Relaxed point defects in NaBC (P-6m2)

Each is one defect in a periodic cell, named by the atoms that it adds and removes. Nearby atoms may have rearranged, and its site needn't be the most stable one. Unless it was free, the lattice is the bulk crystal's, which may come from another functional.

One interstitial H atom (B24C24HNa24, atomic moments summing to 0.4 μB), loosely relaxed in r2SCAN:
73
Lattice="-8.4183 -4.8603 0 0 -9.7206 0 -5.6122 0 8.328" pbc="T T T"
Na -4.206 -12.143 0.003
Na -5.611 -9.706 0.016
Na -2.822 -9.711 0.018
Na -7.023 -7.296 0.008
Na -4.208 -7.301 0.013
Na -1.418 -7.276 0.011
Na -2.799 -4.851 0.004
Na -0.019 -4.836 0.008
Na -1.415 -2.436 0.007
H -6.992 -4.016 0.905
C -7.021 -4.043 2.01
C -9.836 -13.755 2.115
B -8.488 -12.925 2.127
C -8.445 -11.329 2.111
C -5.61 -11.335 2.119
B -7.03 -10.524 2.106
B -4.21 -10.522 2.106
C -7.031 -8.92 2.095
C -4.221 -8.904 2.103
B -8.428 -8.105 2.099
B -5.618 -8.107 2.105
B -2.825 -8.092 2.103
C -8.424 -6.48 2.114
C -5.628 -6.49 2.112
C -2.832 -6.47 2.097
B -9.833 -5.666 2.102
B -7.027 -5.734 2.122
B -4.218 -5.67 2.101
B -1.421 -5.656 2.099
C -4.214 -4.03 2.113
C -1.415 -4.043 2.092
B -5.559 -3.199 2.119
B -2.807 -3.229 2.099
C -2.808 -1.608 2.093
Na -11.234 -14.563 4.19
Na -9.847 -12.131 4.196
Na -7.028 -12.135 4.181
Na -8.436 -9.712 4.187
Na -5.616 -9.72 4.194
Na -9.823 -7.285 4.181
Na -7.026 -7.314 4.195
Na -4.226 -7.291 4.193
Na -8.436 -4.863 4.182
Na -5.613 -4.861 4.177
Na -2.818 -4.844 4.182
Na -4.194 -2.407 4.204
B -7.023 -5.667 6.243
B -4.213 -5.658 6.25
C -7.021 -4.044 6.23
B -8.425 -3.234 6.243
C -12.642 -13.764 6.298
B -11.234 -12.957 6.274
C -11.234 -11.333 6.259
C -8.434 -11.335 6.258
B -9.83 -10.52 6.263
B -7.03 -10.53 6.258
C -9.831 -8.902 6.263
C -7.026 -8.907 6.262
B -11.23 -8.097 6.26
B -8.421 -8.095 6.262
B -5.622 -8.09 6.275
C -11.23 -6.478 6.258
C -8.43 -6.476 6.259
C -5.623 -6.469 6.256
B -12.632 -5.667 6.273
B -9.824 -5.665 6.255
C -9.829 -4.04 6.258
C -4.221 -4.042 6.257
B -5.62 -3.23 6.252
C -5.622 -1.611 6.259
Na -12.642 -12.026 8.285
Na -5.697 -9.758 8.298
Na -11.141 -4.918 8.285

One interstitial H atom (B52C52HNa52, charge +1), relaxed in r2SCAN:
157
Lattice="9.8213 7.2904 0 0 9.7206 -8.328 -1.403 2.4301 12.492" pbc="T T T"
H 1.405 10.532 -7.368
C 1.411 10.534 -6.264
C 0.011 8.093 -6.234
B 1.407 8.843 -6.218
C 4.221 10.542 -6.231
B 2.876 11.379 -6.216
C 5.627 12.967 -6.242
B 7.03 13.775 -6.245
C 7.033 15.4 -6.247
B 8.425 16.204 -6.237
Na 2.818 9.716 -4.152
Na 5.62 9.725 -4.152
Na 7.026 12.151 -4.156
Na 5.622 14.589 -4.157
Na 8.421 14.578 -4.155
Na 1.402 7.266 -4.138
Na -0.009 9.718 -4.15
Na 4.237 12.167 -4.133
C 0 3.243 -2.081
B 1.402 4.057 -2.088
C 1.403 5.673 -2.081
C 4.21 5.67 -2.081
B -0.004 6.482 -2.08
B 2.806 6.481 -2.081
C -0.002 8.103 -2.083
C 2.806 8.101 -2.084
C 5.612 8.1 -2.082
B 1.401 8.91 -2.091
B 4.208 8.91 -2.082
B 7.012 8.911 -2.082
C 1.402 10.532 -2.105
C 4.21 10.531 -2.082
C 7.016 10.531 -2.078
B -0.005 11.343 -2.088
B 2.806 11.341 -2.089
B 5.612 11.341 -2.077
B 8.416 11.343 -2.08
C 2.806 12.961 -2.081
C 5.613 12.962 -2.077
C 8.418 12.962 -2.079
B 4.208 13.771 -2.077
B 7.013 13.772 -2.079
C 7.013 15.393 -2.081
B 8.413 16.202 -2.082
Na 1.406 2.537 -0.056
Na -0.012 4.879 0
Na 2.821 4.876 -0.003
Na 5.622 4.865 -0.005
Na 1.402 7.295 -0.005
Na 4.212 7.295 -0.004
Na 6.999 7.298 -0.004
Na -0.001 9.72 -0.006
Na 2.809 9.722 -0.007
Na 5.611 9.724 -0.002
Na 8.41 9.731 -0.007
Na 1.404 12.151 -0.002
Na 4.21 12.151 -0.001
Na 7.01 12.154 0.002
Na 5.608 14.58 0.001
Na 8.413 14.584 -0.001
Na 7.011 17.008 0.001
B -0.055 1.656 2.115
C -0.003 3.24 2.101
C 2.825 3.243 2.098
B 1.409 4.053 2.094
B 4.229 4.058 2.088
C 1.41 5.661 2.082
C 4.223 5.673 2.083
B 0 6.476 2.084
B 2.816 6.478 2.082
B 5.621 6.486 2.082
C 0.003 8.094 2.081
C 2.811 8.095 2.08
C 5.617 8.103 2.084
C 8.419 8.112 2.098
B 1.406 8.904 2.076
B 4.212 8.908 2.08
B 7.009 8.919 2.089
C 1.405 10.524 2.073
C 4.213 10.528 2.079
C 7.018 10.533 2.088
B -0.001 11.335 2.089
B 2.812 11.335 2.071
B 5.612 11.341 2.084
B 8.413 11.348 2.091
C 2.809 12.957 2.079
C 5.613 12.959 2.084
C 8.418 12.961 2.086
B 4.209 13.769 2.08
B 7.013 13.77 2.084
C 4.211 15.389 2.083
C 7.016 15.389 2.082
B 5.611 16.198 2.081
B 8.418 16.195 2.079
C 8.418 17.815 2.078
Na 1.496 12.1 4.102
Na 1.41 2.443 4.18
Na 0 4.862 4.175
Na 2.816 4.863 4.174
Na 1.407 7.282 4.163
Na 4.214 7.287 4.165
Na 7.012 7.295 4.174
Na 0.004 9.705 4.151
Na 2.809 9.698 4.159
Na 5.605 9.721 4.169
Na 8.397 9.735 4.191
Na 4.23 12.155 4.163
Na 7.018 12.151 4.17
Na 2.824 14.59 4.153
Na 5.62 14.581 4.16
Na 8.422 14.575 4.163
Na 7.014 16.994 4.158
C -0.001 3.241 6.25
B 1.402 4.05 6.249
C 1.404 5.669 6.249
C 4.209 5.67 6.249
B 0.002 6.476 6.249
B 2.806 6.477 6.248
B 5.608 6.482 6.249
C 0.004 8.098 6.248
C 2.805 8.098 6.246
C 5.607 8.105 6.249
C 8.415 8.103 6.247
B 1.405 8.9 6.25
B 4.203 8.91 6.247
C 4.203 10.538 6.245
B 5.614 11.347 6.249
C 5.618 12.966 6.249
B 7.021 13.771 6.248
C 7.023 15.391 6.247
B 7.01 8.913 6.251
C 1.401 10.525 6.258
C 7.012 10.534 6.253
B 2.811 11.341 6.255
B 8.417 11.343 6.253
C 8.421 12.961 6.251
B 4.226 13.781 6.253
B 8.424 16.19 6.25
Na 0.002 4.855 8.332
Na 2.806 4.859 8.33
Na -1.402 7.285 8.331
Na 1.406 7.284 8.331
Na 4.207 7.291 8.329
Na 2.806 9.718 8.337
Na 5.61 9.725 8.327
Na 8.421 9.719 8.333
Na 7.021 12.15 8.334
C 0.001 3.239 10.442
B 1.405 4.05 10.419
C 1.405 5.672 10.408
B 2.807 6.48 10.408
C 5.612 8.099 10.407
B 4.208 8.91 10.409
B 7.009 8.906 10.401
C 7.013 10.53 10.408
B 8.415 11.341 10.422
Na 8.33 9.67 12.433

One interstitial H atom (B52C52HNa52, charge -1), relaxed in r2SCAN:
157
Lattice="9.8213 7.2904 0 0 9.7206 -8.328 -1.403 2.4301 12.492" pbc="T T T"
B 1.421 8.913 -6.261
C 1.448 10.502 -6.3
C 4.223 10.52 -6.252
B 2.81 11.32 -6.261
B 8.397 16.203 -6.261
C 0.002 8.092 -6.235
C 5.611 12.953 -6.242
B 7.007 13.763 -6.245
C 7 15.381 -6.25
Na 0.001 4.863 -4.163
Na 1.416 7.28 -4.167
Na 2.789 9.728 -4.17
Na 5.614 9.717 -4.165
Na 4.225 12.143 -4.169
Na 7.019 12.15 -4.165
Na 5.609 14.581 -4.165
Na 8.409 14.574 -4.169
Na -0.003 9.619 -4.129
C 0.001 3.242 -2.087
B 1.403 4.051 -2.079
C 1.406 5.672 -2.08
C 4.211 5.673 -2.079
B 0.001 6.482 -2.08
B 2.808 6.481 -2.077
C 0.004 8.097 -2.067
C 2.81 8.101 -2.075
C 5.616 8.104 -2.081
B 1.408 8.912 -2.066
B 4.212 8.911 -2.078
B 7.021 8.915 -2.08
C 1.41 10.528 -2.058
C 4.213 10.529 -2.075
C 7.017 10.533 -2.079
B 0.003 11.34 -2.084
B 2.809 11.338 -2.064
B 5.614 11.341 -2.078
B 8.421 11.34 -2.081
C 2.811 12.961 -2.065
C 5.616 12.96 -2.078
C 8.419 12.961 -2.082
B 4.211 13.768 -2.076
B 7.017 13.771 -2.078
C 7.018 15.391 -2.074
B 8.42 16.202 -2.064
Na -0.001 0.032 0.048
Na 1.379 2.415 0.043
Na -0.003 4.88 -0.014
Na 2.795 4.855 0.011
Na 5.601 4.86 0.007
Na 1.405 7.298 0.005
Na 4.207 7.288 0.007
Na 7.004 7.287 -0.007
Na 0.004 9.728 0.01
Na 2.814 9.721 0.01
Na 5.621 9.716 0.009
Na 8.449 9.709 0.046
Na 7.021 12.145 0.007
Na 1.404 12.152 0.006
Na 4.214 12.15 0.008
Na 5.61 14.578 0.004
Na 8.417 14.587 0.007
Na 7.015 17.01 0.011
C -0.001 3.295 2.024
C 8.372 8.074 2.034
C 2.808 3.241 2.093
B 4.195 4.044 2.089
B 1.387 4.066 2.063
C 1.398 5.69 2.076
C 4.199 5.672 2.085
B -0.005 6.496 2.081
B 2.799 6.486 2.085
B 5.6 6.477 2.082
C -0.004 8.117 2.088
C 2.799 8.107 2.09
C 5.596 8.098 2.077
B 1.398 8.921 2.089
B 4.198 8.911 2.085
B 7.008 8.895 2.065
C 1.403 10.539 2.088
C 4.206 10.533 2.085
C 7.008 10.538 2.092
B 2.808 11.344 2.085
B 5.617 11.341 2.087
B -0.002 11.35 2.091
B 8.43 11.357 2.063
C 2.804 12.966 2.085
C 5.611 12.971 2.084
C 8.415 12.981 2.076
B 4.209 13.774 2.086
B 7.013 13.785 2.083
C 4.21 15.396 2.086
C 7.012 15.403 2.088
B 5.61 16.211 2.086
B 8.416 16.213 2.09
C 8.418 17.831 2.093
B -0.001 1.621 2.276
H 0.005 1.631 3.537
Na 1.503 2.487 4.201
Na 0 4.848 4.156
Na 2.809 4.877 4.16
Na 1.401 7.296 4.164
Na 4.213 7.29 4.165
Na 7.033 7.297 4.157
Na 0.001 9.737 4.174
Na 2.809 9.72 4.167
Na 5.602 9.715 4.161
Na 8.324 9.781 4.194
Na 1.42 12.143 4.155
Na 4.215 12.151 4.163
Na 7.014 12.171 4.158
Na 2.797 14.577 4.174
Na 5.611 14.589 4.164
Na 8.424 14.593 4.17
Na 7.016 17.023 4.174
B 0.003 6.48 6.249
B 1.411 8.904 6.249
C 1.419 10.518 6.244
B 2.816 11.332 6.245
B 5.62 11.336 6.249
C 5.618 12.958 6.248
B 4.213 13.763 6.246
B 7.017 13.771 6.248
C 7.015 15.387 6.248
C 0.005 3.24 6.264
B 1.404 4.052 6.261
C 1.409 5.67 6.252
C 4.214 5.667 6.25
B 2.812 6.477 6.25
B 5.616 6.478 6.25
C 0.008 8.095 6.25
C 2.815 8.094 6.25
C 5.618 8.096 6.253
C 8.419 8.096 6.27
B 4.216 8.906 6.251
B 7.019 8.906 6.261
C 4.221 10.523 6.25
C 7.019 10.529 6.257
B 8.425 11.342 6.258
C 8.422 12.958 6.25
B 8.42 16.208 6.252
Na 0.002 4.865 8.332
Na 2.808 4.861 8.334
Na 1.405 7.288 8.333
Na 4.209 7.293 8.332
Na 2.811 9.723 8.332
Na 5.621 9.723 8.332
Na 8.424 9.722 8.333
Na 7.02 12.156 8.329
C -0.001 3.246 10.41
B 1.401 4.056 10.414
C 1.403 5.675 10.416
B 2.806 6.483 10.414
C 5.612 8.109 10.412
B 4.21 8.915 10.411
B 7.018 8.919 10.416
C 7.018 10.536 10.408
B 8.421 11.345 10.407
